Crystal record: RbLaCdF6 (P3)

RbLaCdF6 was built from NaLaCdF6 (P3; itself a constructed crystal) by replacing Na by Rb.

Method
Structure relaxed by PBEsol in the program VASP. Also run on that structure: the hybrid HSE06 (Quantum ESPRESSO). Relaxed separately: the machine-learned potential PET-MAD-S 1.6 and r2SCAN (VASP).

Computing times, on virtual CPUs of a shared Intel Xeon server
Method | k-points | One run
PBEsol (VASP) | 5×5×7 | not given
r2SCAN (VASP) | 5×5×7 | not given
TM (VASP) | 5×5×7 | not given
r2SCANh (VASP) | 3×3×4 | not given
HSE06 (Quantum ESPRESSO) | 3×3×4 | 12 min on 16 CPUs
HSE06+BSE (VASP) | 4×4×5 | not given
PET-MAD-S 1.6 | n/a | under 1 s on 1 CPU
One run is the wall time to compute the 9-atom cell from scratch, at fixed geometry with those k-points, plus any analysis of its bands, orbitals and charges, which differs between methods. The time of a method with +BSE in its name includes its semilocal bands and screening, but not the run whose gap it borrows.

An atom moved by 0.9 Å as the cell relaxed, so its bonds may not be those that it was built with.

Structure
The crystal is trigonal (P3). Its primitive cell in POSCAR format:
RbLaCdF6
1.0
6.259 0 0
-3.1295 5.4204 0
0 0 3.9488
F Rb Cd La
6 1 1 1
Direct
0.0615 0.4494 0.8022
0.5506 0.6121 0.8022
0.3879 0.9385 0.8022
0.3492 0.2927 0.2883
0.7073 0.0565 0.2883
0.9435 0.6508 0.2883
0 0 0.7782
0.6667 0.3333 0.9578
0.3333 0.6667 0.3043

Cd has 6 F at 2.28 Å.

Properties
Property | PBEsol | HSE06 | PET-MAD-S 1.6 | r2SCAN
Band gap (eV) | 4.79 | 6.88 | n/a | 5.62
Formation energy (eV/atom) | −3.167 | n/a | −3.481 | −3.474
Volume per atom (Å³) | 14.89 | n/a | 14.99 | 15.00
Mean static permittivity | 9.5 | n/a | n/a | n/a
Bulk modulus (GPa) | 65 | n/a | 66 | 65
Harmonic-mean electron mass (m_e) | 0.654 | n/a | n/a | 0.688
Mean electronic permittivity | 2.72 | n/a | n/a | n/a
Shear modulus (GPa) | 27 | n/a | 28 | 27

In PBEsol the gap is indirect; the valence edge is mainly F p; the conduction edge is mainly Cd s and F p.

Stability
At 0 K, PBEsol finds no imaginary vibration at the zone centre. TM in the program VASP relaxes the crystal into a higher symmetry, or very nearly so.